Relaxed structures: Fm-3m Pt(111) on Cmcm FeAl6(001)

18 cells of Pt(111) on 5 of FeAl6(001), with [3-2-1] along [100]; the film is strained by +0.9% and −3.3% in the plane and +1.8% along its normal. The learned potential PET-MAD placed the film on the substrate, for up to three pairs of terminations. DFT then relaxed up to 6 Å on each side of the interface, with the rest of the substrate held and the rest of the film rigid, and the same atoms of each slab alone.

The interface (Al90Fe15Pt108), relaxed in r2SCAN+rVV10:
213
Lattice="5.5664 4.8275 0 -13.2499 9.655 0 0 0 40.32" pbc="T T F"
Al -1.459 1.676 7.457
Al -5.646 6.504 7.457
Al -0.769 6.504 7.457
Al -9.832 11.331 7.457
Al -4.956 11.331 7.457
Al 0.915 2.514 8.632
Al -1.932 4.271 8.64
Al 2.944 4.271 8.64
Al -8.148 7.342 8.632
Al -3.272 7.342 8.632
Al 1.605 7.342 8.632
Al -10.996 9.099 8.64
Al -6.119 9.099 8.64
Al -1.243 9.099 8.64
Al -7.458 12.169 8.632
Fe -0.169 0.196 8.842
Fe -4.356 5.023 8.842
Fe 0.521 5.023 8.842
Fe -8.543 9.851 8.842
Fe -3.666 9.851 8.842
Al -1.476 1.702 10.076
Al -5.663 6.529 10.076
Al -0.787 6.529 10.076
Al -9.85 11.357 10.076
Al -4.973 11.357 10.076
Al 0.969 0.858 10.889
Al -5.172 3.987 10.89
Al -0.295 3.987 10.89
Al 4.581 3.987 10.89
Al -3.217 5.686 10.889
Al 1.659 5.686 10.889
Al -9.358 8.814 10.89
Al -4.482 8.814 10.89
Al -7.404 10.513 10.889
Al -2.528 10.513 10.889
Al -2.723 3.139 11.735
Al 2.154 3.139 11.735
Al -6.909 7.967 11.735
Al -2.033 7.967 11.735
Al -6.22 12.794 11.735
Al -0.207 2.285 13.052
Fe -4.027 4.643 13.052
Fe 0.85 4.643 13.052
Al -6.42 5.356 13.052
Al -1.543 5.356 13.052
Al 3.334 5.356 13.052
Al -9.27 7.113 13.052
Al -4.394 7.113 13.052
Al 0.483 7.113 13.052
Fe -8.213 9.471 13.052
Fe -3.337 9.471 13.052
Al -10.606 10.183 13.052
Al -5.73 10.183 13.052
Al -8.581 11.94 13.052
Fe -7.524 14.298 13.052
Al -2.71 3.125 14.366
Al 2.167 3.125 14.366
Al -6.897 7.952 14.366
Al -2.02 7.952 14.366
Al -6.207 12.78 14.366
Al 0.941 0.864 15.172
Al -0.312 3.991 15.177
Al 4.576 4.025 15.172
Al 1.58 5.743 15.217
Al -3.339 5.754 15.225
Al -9.345 8.798 15.2
Al -4.458 8.756 15.249
Al -7.433 10.507 15.153
Al -2.603 10.572 15.219
Al -5.143 3.898 15.253
Al -9.911 11.418 16.206
Al -5.027 11.392 16.198
Al -5.799 6.563 16.339
Al -1.564 1.765 16.353
Al -0.931 6.574 16.364
Al 0.9 2.564 17.145
Al -2.079 4.283 17.144
Al -7.494 12.182 17.121
Al 2.933 4.299 17.19
Al -10.999 9.116 17.21
Al -6.225 9.132 17.187
Al -1.402 9.097 17.161
Fe 0.452 4.913 17.349
Fe -0.081 0.183 17.375
Al -8.268 7.427 17.441
Fe -8.552 9.911 17.363
Fe -4.469 4.91 17.454
Al 1.504 7.233 17.491
Al -3.418 7.321 17.511
Fe -3.734 9.866 17.458
Al -9.438 11.952 19.136
Al -5.451 6.318 19.247
Al -4.646 11.477 19.229
Al 1.197 1.234 19.345
Al -0.899 3.106 19.28
Al -0.595 5.866 19.293
Al 1.591 4.277 19.409
Al 4.183 5.137 19.41
Al -0.035 8.478 19.42
Al -4.824 8.846 19.443
Al -9.626 9.221 19.427
Al -7.231 10.298 19.376
Al -6.822 13.161 19.394
Al -3.2 4.776 19.471
Al -2.416 9.951 19.46
Pt 2.293 2.559 21.165
Pt -2.507 3.107 21.2
Pt -0.311 1.523 21.303
Pt 0.079 4.204 21.346
Pt -2.068 5.826 21.316
Pt -6.885 6.324 21.271
Pt 0.516 6.883 21.259
Pt -4.277 7.356 21.28
Pt -9.098 7.847 21.318
Pt -1.716 8.453 21.303
Pt -6.527 8.943 21.321
Pt -11.333 9.51 21.334
Pt -8.75 10.575 21.335
Pt -6.15 11.628 21.261
Pt -8.408 13.248 21.278
Pt -4.693 4.731 21.445
Pt 2.679 5.285 21.358
Pt -3.935 10.05 21.419
Pt 1.312 1.316 23.678
Pt -0.891 2.922 23.691
Pt 1.71 3.983 23.677
Pt -3.073 4.524 23.711
Pt 4.303 5.058 23.681
Pt -0.489 5.608 23.698
Pt -5.302 6.146 23.719
Pt 2.091 6.687 23.669
Pt -2.706 7.212 23.672
Pt -7.51 7.74 23.666
Pt -0.12 8.281 23.723
Pt -4.925 8.812 23.718
Pt -9.729 9.347 23.696
Pt -2.323 9.892 23.721
Pt -7.145 10.426 23.704
Pt -4.559 11.5 23.709
Pt -9.361 12.034 23.665
Pt -6.753 13.103 23.665
Pt -1.885 1.703 25.982
Pt 0.712 2.777 25.988
Pt -4.085 3.31 25.998
Pt 3.3 3.848 25.986
Pt -1.49 4.385 26
Pt -6.297 4.921 26.009
Pt 1.098 5.458 25.981
Pt -3.705 5.995 25.989
Pt -8.515 6.532 25.981
Pt -1.122 7.066 25.995
Pt -5.931 7.605 25.999
Pt -10.733 8.143 25.997
Pt -3.33 8.672 25.998
Pt -8.137 9.209 25.99
Pt -12.931 9.749 25.981
Pt -5.542 10.286 26.004
Pt -10.341 10.82 25.985
Pt -7.754 11.894 25.976
Pt -0.276 1.536 28.271
Pt 2.316 2.609 28.271
Pt -2.484 3.146 28.271
Pt 0.108 4.218 28.271
Pt -4.692 4.755 28.271
Pt 2.699 5.291 28.271
Pt -2.101 5.828 28.271
Pt -6.901 6.364 28.271
Pt 0.491 6.9 28.271
Pt -4.309 7.437 28.271
Pt -9.109 7.973 28.271
Pt -1.717 8.509 28.271
Pt -6.517 9.046 28.271
Pt -11.317 9.582 28.271
Pt -3.926 10.119 28.271
Pt -8.726 10.655 28.271
Pt -6.134 11.728 28.271
Pt -8.342 13.337 28.271
Pt 1.322 1.365 30.562
Pt -0.886 2.974 30.562
Pt 1.705 4.047 30.562
Pt -3.095 4.583 30.562
Pt 4.297 5.12 30.562
Pt -0.503 5.656 30.562
Pt -5.303 6.192 30.562
Pt 2.089 6.729 30.562
Pt -2.711 7.265 30.562
Pt -7.511 7.801 30.562
Pt -0.12 8.338 30.562
Pt -4.919 8.874 30.562
Pt -9.719 9.411 30.562
Pt -2.328 9.947 30.562
Pt -7.128 10.483 30.562
Pt -4.536 11.556 30.562
Pt -9.336 12.093 30.562
Pt -6.745 13.165 30.562
Pt -1.873 1.726 32.892
Pt 0.718 2.799 32.892
Pt -4.082 3.335 32.892
Pt 3.31 3.872 32.892
Pt -1.49 4.408 32.892
Pt -6.29 4.944 32.892
Pt 1.102 5.481 32.892
Pt -3.698 6.017 32.892
Pt -8.498 6.554 32.892
Pt -1.107 7.09 32.892
Pt -5.907 7.626 32.892
Pt -10.707 8.163 32.892
Pt -3.315 8.699 32.892
Pt -8.115 9.236 32.892
Pt -12.915 9.772 32.892
Pt -5.523 10.308 32.892
Pt -10.323 10.845 32.892
Pt -7.732 11.918 32.892

The strained slab of Fm-3m Pt(111) alone (Pt108), relaxed in r2SCAN+rVV10:
108
Lattice="5.5664 4.8275 0 -13.2499 9.655 0 0 0 25.6" pbc="T T F"
Pt -0.275 1.451 7.093
Pt 2.316 2.523 7.094
Pt -2.484 3.06 7.094
Pt 0.108 4.133 7.094
Pt -4.691 4.669 7.094
Pt 2.7 5.205 7.093
Pt -2.099 5.742 7.094
Pt -6.899 6.278 7.094
Pt 0.492 6.815 7.094
Pt -4.308 7.351 7.093
Pt -9.108 7.887 7.094
Pt -1.717 8.424 7.093
Pt -6.516 8.96 7.094
Pt -11.317 9.496 7.093
Pt -3.925 10.033 7.094
Pt -8.725 10.569 7.094
Pt -6.133 11.642 7.094
Pt -8.342 13.251 7.093
Pt 1.32 1.301 9.394
Pt -0.888 2.91 9.394
Pt 1.704 3.984 9.394
Pt -3.096 4.52 9.395
Pt 4.295 5.056 9.394
Pt -0.505 5.593 9.395
Pt -5.304 6.129 9.394
Pt 2.087 6.665 9.395
Pt -2.713 7.202 9.394
Pt -7.513 7.738 9.395
Pt -0.121 8.275 9.394
Pt -4.921 8.811 9.394
Pt -9.722 9.347 9.394
Pt -2.33 9.883 9.394
Pt -7.13 10.42 9.395
Pt -4.538 11.492 9.394
Pt -9.338 12.03 9.394
Pt -6.747 13.102 9.394
Pt -1.889 1.679 11.668
Pt 0.703 2.752 11.668
Pt -4.097 3.288 11.668
Pt 3.294 3.825 11.668
Pt -1.506 4.361 11.668
Pt -6.306 4.898 11.668
Pt 1.086 5.434 11.668
Pt -3.714 5.97 11.668
Pt -8.514 6.507 11.668
Pt -1.122 7.043 11.668
Pt -5.922 7.58 11.668
Pt -10.722 8.116 11.668
Pt -3.331 8.652 11.667
Pt -8.131 9.189 11.668
Pt -12.93 9.725 11.667
Pt -5.539 10.261 11.668
Pt -10.339 10.798 11.668
Pt -7.747 11.871 11.668
Pt -0.298 1.521 13.943
Pt 2.293 2.594 13.943
Pt -2.507 3.13 13.943
Pt 0.085 4.203 13.943
Pt -4.715 4.739 13.943
Pt 2.677 5.276 13.943
Pt -2.123 5.812 13.943
Pt -6.923 6.348 13.943
Pt 0.468 6.885 13.943
Pt -4.332 7.421 13.943
Pt -9.132 7.957 13.943
Pt -1.74 8.494 13.943
Pt -6.54 9.03 13.943
Pt -11.34 9.567 13.943
Pt -3.948 10.103 13.943
Pt -8.748 10.64 13.943
Pt -6.157 11.712 13.943
Pt -8.365 13.321 13.943
Pt 1.3 1.349 16.233
Pt -0.909 2.958 16.233
Pt 1.683 4.031 16.233
Pt -3.117 4.568 16.233
Pt 4.274 5.104 16.233
Pt -0.525 5.64 16.233
Pt -5.325 6.177 16.233
Pt 2.066 6.713 16.233
Pt -2.734 7.25 16.233
Pt -7.534 7.786 16.233
Pt -0.142 8.322 16.233
Pt -4.942 8.859 16.233
Pt -9.742 9.395 16.233
Pt -2.351 9.931 16.233
Pt -7.15 10.468 16.233
Pt -4.559 11.541 16.233
Pt -9.359 12.077 16.233
Pt -6.767 13.15 16.233
Pt -1.896 1.71 18.564
Pt 0.696 2.783 18.564
Pt -4.104 3.32 18.564
Pt 3.287 3.856 18.564
Pt -1.513 4.392 18.564
Pt -6.312 4.929 18.564
Pt 1.079 5.465 18.564
Pt -3.721 6.002 18.564
Pt -8.521 6.538 18.564
Pt -1.129 7.074 18.564
Pt -5.929 7.611 18.564
Pt -10.729 8.147 18.564
Pt -3.338 8.684 18.564
Pt -8.137 9.22 18.564
Pt -12.937 9.756 18.564
Pt -5.546 10.293 18.564
Pt -10.346 10.829 18.564
Pt -7.754 11.902 18.564

The interface (Al90Fe15Pt108), relaxed in r2SCAN+rVV10:
213
Lattice="5.5664 4.8275 0 -13.2499 9.655 0 0 0 38.4" pbc="T T F"
Al 0.75 2.541 6.89
Al -1.936 4.451 6.889
Al 2.941 4.451 6.889
Al -8.313 7.369 6.89
Al -3.436 7.369 6.89
Al 1.44 7.369 6.89
Al -10.999 9.278 6.889
Al -6.122 9.278 6.889
Al -1.246 9.278 6.889
Al -7.623 12.196 6.89
Fe -0.136 0.156 7.144
Fe -4.322 4.984 7.144
Fe 0.554 4.984 7.144
Fe -8.509 9.811 7.144
Fe -3.632 9.811 7.144
Al -1.549 1.79 7.999
Al -5.736 6.618 7.999
Al -0.859 6.618 7.999
Al -9.923 11.445 7.999
Al -5.046 11.445 7.999
Al 0.926 0.887 9.134
Al -5.197 4.034 9.135
Al -0.321 4.034 9.135
Al 4.556 4.034 9.135
Al -3.261 5.714 9.134
Al 1.616 5.714 9.134
Al -9.384 8.862 9.135
Al -4.507 8.862 9.135
Al -7.447 10.542 9.134
Al -2.571 10.542 9.134
Al -2.72 3.136 9.909
Al 2.156 3.136 9.909
Al -6.907 7.963 9.909
Al -2.031 7.963 9.909
Al -6.217 12.791 9.909
Al -0.215 2.293 11.27
Fe -4.029 4.644 11.304
Fe 0.848 4.644 11.304
Al -6.43 5.366 11.27
Al -1.554 5.366 11.27
Al 3.323 5.366 11.27
Al -9.279 7.121 11.27
Al -4.402 7.121 11.27
Al 0.474 7.121 11.27
Fe -8.215 9.472 11.304
Fe -3.339 9.472 11.304
Al -10.617 10.194 11.27
Al -5.74 10.194 11.27
Al -8.589 11.948 11.27
Fe -7.525 14.299 11.304
Al -2.71 3.125 12.574
Al 2.167 3.125 12.574
Al -6.897 7.952 12.574
Al -2.02 7.952 12.574
Al -6.207 12.78 12.574
Al -0.241 3.891 13.409
Al -5.242 4.081 13.432
Al 1.716 5.63 13.384
Al -3.309 5.743 13.404
Al -9.353 8.805 13.467
Al -4.47 8.82 13.46
Al -12.199 10.454 13.471
Al -7.433 10.537 13.471
Al -2.518 10.514 13.484
Al -8.617 13.502 13.481
Al -1.367 1.538 13.993
Al -0.743 6.443 14.009
Al -5.016 11.385 14.447
Al -5.738 6.652 14.534
Al -9.916 11.353 14.474
Al -2.037 4.337 15.341
Al 1.51 7.4 15.359
Al 2.854 4.221 15.515
Fe 0.52 5.027 15.474
Al -11.009 9.011 15.534
Fe -4.368 5.057 15.639
Al -8.216 7.375 15.629
Al -3.277 7.376 15.555
Al -6.13 9.189 15.552
Al -7.528 12.143 15.635
Al 0.821 2.481 15.698
Al -1.251 9.269 15.695
Fe -3.671 9.875 15.728
Fe 5.364 4.956 15.77
Fe -8.591 9.845 15.81
Al -1.771 1.801 16.441
Al -0.856 6.647 16.545
Al -10.316 11.09 17.174
Al -0.542 4.18 17.428
Al -5.212 11.203 17.377
Al -5.554 6.263 17.52
Al -4.936 3.72 17.664
Al 1.513 5.874 17.744
Al -4.382 8.706 17.711
Al -2.956 5.693 17.799
Al -9.509 8.679 17.834
Al 4.069 4.214 17.865
Al -8.209 5.982 17.92
Al -6.958 8.459 17.922
Al -6.607 13.465 17.887
Al -7.826 10.929 17.95
Al 0.051 1.496 18.235
Al 1.729 3.362 18.247
Al -1.852 8.215 18.238
Al -2.535 3.054 18.402
Pt -4.166 7.056 19.576
Pt -9.459 11.942 19.55
Pt -9.627 7.066 19.736
Pt -5.493 9.529 19.737
Pt -10.84 9.589 19.735
Pt -0.135 4.638 19.785
Pt -5.661 4.653 19.801
Pt -6.882 7.01 19.889
Pt 1.214 7.116 19.882
Pt -8.168 9.438 19.922
Pt -6.721 11.923 19.895
Pt 5.285 4.643 19.999
Pt 2.592 4.783 19.984
Pt -2.821 9.46 20.033
Pt -2.91 4.682 20.108
Pt -1.469 6.955 20.203
Pt -1.497 2.234 20.312
Pt 1.168 2.255 20.312
Pt -5.506 6.233 22.22
Pt -9.511 8.603 22.24
Pt -8.077 11.035 22.237
Pt -5.367 11.032 22.236
Pt 3.89 3.76 22.297
Pt -8.231 6.238 22.305
Pt -6.792 8.638 22.27
Pt -4.119 8.614 22.279
Pt -6.631 13.43 22.311
Pt -4.246 3.815 22.36
Pt 1.198 3.845 22.431
Pt -1.499 3.852 22.441
Pt -2.832 6.244 22.413
Pt -0.062 6.239 22.365
Pt 2.618 6.218 22.426
Pt -1.376 8.678 22.361
Pt -10.732 10.999 22.377
Pt -0.21 1.329 22.515
Pt -6.845 5.429 24.622
Pt -4.152 5.422 24.64
Pt -8.124 7.817 24.615
Pt -5.422 7.82 24.609
Pt -9.373 10.204 24.611
Pt -6.683 10.217 24.604
Pt -3.991 10.234 24.607
Pt -7.967 12.608 24.61
Pt -5.253 12.618 24.613
Pt -2.861 2.997 24.679
Pt -0.141 2.977 24.691
Pt 2.578 2.961 24.664
Pt -1.43 5.423 24.673
Pt 1.274 5.409 24.666
Pt 3.983 5.359 24.688
Pt -2.719 7.849 24.653
Pt -0.006 7.838 24.655
Pt -12.085 10.183 24.689
Pt -1.494 2.191 26.925
Pt 1.215 2.191 26.925
Pt -5.484 4.604 26.925
Pt -2.775 4.604 26.925
Pt -0.066 4.605 26.925
Pt 2.644 4.605 26.925
Pt -9.474 7.018 26.925
Pt -6.765 7.018 26.925
Pt -4.055 7.018 26.925
Pt -1.346 7.018 26.925
Pt 1.363 7.018 26.925
Pt -10.754 9.432 26.925
Pt -8.045 9.432 26.925
Pt -5.336 9.432 26.925
Pt -2.627 9.432 26.925
Pt -9.326 11.846 26.925
Pt -6.617 11.846 26.925
Pt -7.897 14.26 26.925
Pt -0.158 1.383 29.215
Pt -4.147 3.797 29.215
Pt -1.438 3.797 29.215
Pt 1.271 3.797 29.215
Pt 3.98 3.797 29.215
Pt -8.137 6.211 29.215
Pt -5.428 6.211 29.215
Pt -2.719 6.211 29.215
Pt -0.009 6.211 29.215
Pt 2.7 6.211 29.215
Pt -9.418 8.624 29.215
Pt -6.708 8.624 29.215
Pt -3.999 8.624 29.215
Pt -1.29 8.624 29.215
Pt -10.698 11.038 29.215
Pt -7.989 11.038 29.215
Pt -5.28 11.038 29.215
Pt -6.56 13.452 29.215
Pt -2.813 2.996 31.546
Pt -0.104 2.996 31.546
Pt 2.605 2.996 31.546
Pt -6.803 5.41 31.546
Pt -4.094 5.41 31.546
Pt -1.384 5.41 31.546
Pt 1.325 5.41 31.546
Pt 4.034 5.41 31.546
Pt -8.084 7.824 31.546
Pt -5.374 7.824 31.546
Pt -2.665 7.824 31.546
Pt 0.044 7.824 31.546
Pt -12.073 10.238 31.546
Pt -9.364 10.238 31.546
Pt -6.655 10.238 31.546
Pt -3.946 10.238 31.546
Pt -7.935 12.651 31.546
Pt -5.226 12.651 31.546

The interface (Al90Fe15Pt108), relaxed in r2SCAN+rVV10:
213
Lattice="5.5664 4.8275 0 -13.2499 9.655 0 0 0 38.4" pbc="T T F"
Al -5.45 3.994 6.747
Al -0.574 3.994 6.747
Al 4.303 3.994 6.747
Al -9.637 8.821 6.747
Al -4.761 8.821 6.747
Al -3.199 5.248 6.849
Al 1.678 5.248 6.849
Al -12.262 10.076 6.849
Al -7.386 10.076 6.849
Al -2.509 10.076 6.849
Al -1.614 1.711 7.468
Al -5.801 6.539 7.468
Al -0.924 6.539 7.468
Al -9.988 11.366 7.468
Al -5.111 11.366 7.468
Al 0.786 2.494 8.773
Al -8.277 7.321 8.773
Al -3.401 7.321 8.773
Al 1.476 7.321 8.773
Al -7.588 12.149 8.773
Fe -4.44 4.984 8.991
Fe 0.437 4.984 8.991
Fe 5.313 4.984 8.991
Fe -8.627 9.811 8.991
Fe -3.75 9.811 8.991
Al -2.041 4.25 9.107
Al 2.836 4.25 9.107
Al -11.104 9.077 9.107
Al -6.228 9.077 9.107
Al -1.351 9.077 9.107
Al -1.574 1.7 10.178
Al -5.76 6.528 10.178
Al -0.884 6.528 10.178
Al -9.947 11.355 10.178
Al -5.071 11.355 10.178
Al 0.875 0.909 11.119
Al -5.143 3.935 11.111
Al -0.266 3.935 11.111
Al -3.312 5.737 11.119
Al 1.565 5.737 11.119
Al -9.329 8.762 11.111
Al -4.453 8.762 11.111
Al -7.498 10.564 11.119
Al -2.622 10.564 11.119
Al -8.639 13.59 11.111
Al -2.71 3.125 11.969
Al 2.167 3.125 11.969
Al -6.897 7.952 11.969
Al -2.02 7.952 11.969
Al -6.207 12.78 11.969
Al -0.207 2.285 13.282
Fe -4.027 4.643 13.282
Fe 0.85 4.643 13.282
Al -6.42 5.356 13.282
Al -1.543 5.356 13.282
Al 3.334 5.356 13.282
Al -9.27 7.113 13.282
Al -4.394 7.113 13.282
Al 0.483 7.113 13.282
Fe -8.213 9.471 13.282
Fe -3.337 9.471 13.282
Al -10.606 10.183 13.282
Al -5.73 10.183 13.282
Al -8.581 11.94 13.282
Fe -7.524 14.298 13.282
Al -2.708 3.144 14.564
Al 2.161 3.144 14.569
Al -6.837 8 14.569
Al -1.974 7.985 14.561
Al -6.183 12.84 14.564
Al 0.883 0.904 15.466
Al -5.109 3.917 15.547
Al -3.141 5.672 15.541
Al 1.655 5.664 15.527
Al -9.221 8.676 15.48
Al -4.359 8.72 15.47
Al -2.46 10.534 15.546
Al -7.423 10.577 15.49
Al -8.642 13.52 15.476
Al -0.276 3.891 15.557
Al -5.535 6.445 16.023
Al -9.868 11.157 16.031
Al -4.919 11.225 15.965
Al -1.491 1.621 16.082
Al -0.706 6.452 16.067
Al -11.366 8.763 17.201
Al 2.544 3.687 17.402
Al -6.401 8.819 17.402
Fe 5.151 4.961 17.498
Fe -8.617 9.822 17.532
Fe -3.81 9.886 17.507
Fe -4.346 5.085 17.589
Fe 0.389 4.973 17.667
Al -1.706 8.688 17.706
Al -2.334 3.67 17.809
Al -8.216 12.225 18.04
Al 0.181 2.438 18.097
Al -8.976 7.448 18.05
Al 0.715 7.442 18.087
Al -4.152 7.553 18.146
Al 2.916 5.943 18.293
Al -1.941 6.1 18.256
Al -6.495 6.246 18.36
Al -5.777 11.164 18.409
Al -10.64 10.923 18.463
Pt -6.637 13.613 19.544
Pt -7.434 8.258 19.742
Pt -0.185 8.914 19.837
Pt -0.925 3.478 19.987
Pt 1.729 4.483 19.96
Pt -4.971 9.358 19.957
Pt -2.492 10.389 20.001
Pt -3.125 5.027 20.1
Pt 4.42 5.484 20.105
Pt -0.377 6.136 20.12
Pt -2.647 7.713 20.082
Pt -9.434 12.52 20.141
Pt 2.106 7.222 20.166
Pt 1.234 1.812 20.32
Pt -5.205 6.711 20.322
Pt -9.642 9.781 20.278
Pt -7.258 10.976 20.254
Pt -4.536 12.049 20.311
Pt -1.833 2.209 22.445
Pt 3.296 4.349 22.44
Pt -1.478 4.877 22.441
Pt -6.294 5.376 22.435
Pt -1.061 7.555 22.416
Pt -3.308 9.157 22.43
Pt 0.324 0.557 22.516
Pt 0.72 3.3 22.499
Pt -4.083 3.815 22.477
Pt 1.138 5.955 22.472
Pt -3.642 6.475 22.542
Pt -8.45 7.003 22.479
Pt -5.901 8.096 22.458
Pt -10.747 8.622 22.519
Pt -8.1 9.666 22.534
Pt -5.522 10.743 22.506
Pt -7.738 12.394 22.492
Pt -10.318 11.302 22.555
Pt -1.715 9.001 24.747
Pt -0.275 2.044 24.794
Pt 2.319 3.12 24.786
Pt -2.479 3.654 24.768
Pt 0.118 4.726 24.768
Pt -4.694 5.252 24.785
Pt 2.717 5.799 24.77
Pt -2.071 6.326 24.789
Pt -6.887 6.846 24.771
Pt 0.5 7.402 24.776
Pt -4.29 7.932 24.78
Pt -9.103 8.447 24.789
Pt -6.51 9.52 24.779
Pt -11.321 10.07 24.806
Pt -3.92 10.604 24.774
Pt -8.724 11.141 24.81
Pt -6.137 12.21 24.788
Pt -8.347 13.827 24.766
Pt 1.34 1.862 27.061
Pt -0.868 3.471 27.061
Pt 1.723 4.544 27.061
Pt -3.077 5.08 27.061
Pt 4.315 5.617 27.061
Pt -0.485 6.153 27.061
Pt -5.285 6.69 27.061
Pt 2.107 7.226 27.061
Pt -2.693 7.762 27.061
Pt -7.493 8.299 27.061
Pt -0.102 8.835 27.061
Pt -4.902 9.371 27.061
Pt -9.702 9.908 27.061
Pt -2.31 10.444 27.061
Pt -7.11 10.981 27.061
Pt -4.518 12.053 27.061
Pt -9.318 12.59 27.061
Pt -6.727 13.663 27.061
Pt 0.346 0.618 29.352
Pt -1.862 2.227 29.352
Pt 0.73 3.3 29.352
Pt -4.07 3.836 29.352
Pt 3.321 4.372 29.352
Pt -1.479 4.909 29.352
Pt -6.279 5.445 29.352
Pt 1.113 5.982 29.352
Pt -3.687 6.518 29.352
Pt -8.487 7.054 29.352
Pt -1.095 7.591 29.352
Pt -5.895 8.127 29.352
Pt -10.695 8.664 29.352
Pt -3.304 9.2 29.352
Pt -8.104 9.736 29.352
Pt -5.512 10.809 29.352
Pt -10.312 11.345 29.352
Pt -7.721 12.418 29.352
Pt -0.257 2.052 31.682
Pt 2.334 3.125 31.682
Pt -2.466 3.661 31.682
Pt 0.126 4.734 31.682
Pt -4.674 5.27 31.682
Pt 2.717 5.806 31.682
Pt -2.082 6.343 31.682
Pt -6.882 6.879 31.682
Pt 0.509 7.416 31.682
Pt -4.291 7.952 31.682
Pt -9.091 8.488 31.682
Pt -1.699 9.025 31.682
Pt -6.499 9.561 31.682
Pt -11.299 10.098 31.682
Pt -3.908 10.634 31.682
Pt -8.707 11.17 31.682
Pt -6.116 12.243 31.682
Pt -8.324 13.852 31.682
